Relaxed crystal structures

Cs2NiPdF6 (Fm-3m), relaxed in PBE:
{"group": "Fm-3m", "cell": {"a": 8.657}, "sites": [["Ni", "4a", 0, 0, 0], ["Cs", "8c", 0.25, 0.25, 0.25], ["Pd", "4b", 0.5, 0.5, 0.5], ["F", "24e", 0.237, 0, 0]]}

Rb2AgCuF6 (Fm-3m), relaxed in PBE:
{"group": "Fm-3m", "cell": {"a": 8.609}, "sites": [["Ag", "4a", 0, 0, 0], ["Rb", "8c", 0.25, 0.25, 0.25], ["Cu", "4b", 0.5, 0.5, 0.5], ["F", "24e", 0.2691, 0, 0]]}

Tl2NiPdF6 (Fm-3m), relaxed in PBE:
{"group": "Fm-3m", "cell": {"a": 8.496}, "sites": [["Ni", "4a", 0, 0, 0], ["Tl", "8c", 0.25, 0.25, 0.25], ["Pd", "4b", 0.5, 0.5, 0.5], ["F", "24e", 0.2376, 0, 0]]}

Cs2TlFeF6 (Fm-3m), relaxed in PBE:
{"group": "Fm-3m", "cell": {"a": 9.393}, "sites": [["Tl", "4a", 0, 0, 0], ["Cs", "8c", 0.25, 0.25, 0.25], ["Fe", "4b", 0.5, 0.5, 0.5], ["F", "24e", 0.2898, 0, 0]]}

Tl2PdPtF6 (Fm-3m), relaxed in PBE:
{"group": "Fm-3m", "cell": {"a": 8.799}, "sites": [["Pt", "4a", 0, 0, 0], ["Tl", "8c", 0.25, 0.25, 0.25], ["Pd", "4b", 0.5, 0.5, 0.5], ["F", "24e", 0.2407, 0, 0]]}

Rb2AgFeF6 (Fm-3m), relaxed in PBE:
{"group": "Fm-3m", "cell": {"a": 8.829}, "sites": [["Ag", "4a", 0, 0, 0], ["Rb", "8c", 0.25, 0.25, 0.25], ["Fe", "4b", 0.5, 0.5, 0.5], ["F", "24e", 0.2769, 0, 0]]}

Cs2TlCuF6 (Fm-3m), relaxed in PBE:
{"group": "Fm-3m", "cell": {"a": 9.153}, "sites": [["Tl", "4a", 0, 0, 0], ["Cs", "8c", 0.25, 0.25, 0.25], ["Cu", "4b", 0.5, 0.5, 0.5], ["F", "24e", 0.2839, 0, 0]]}
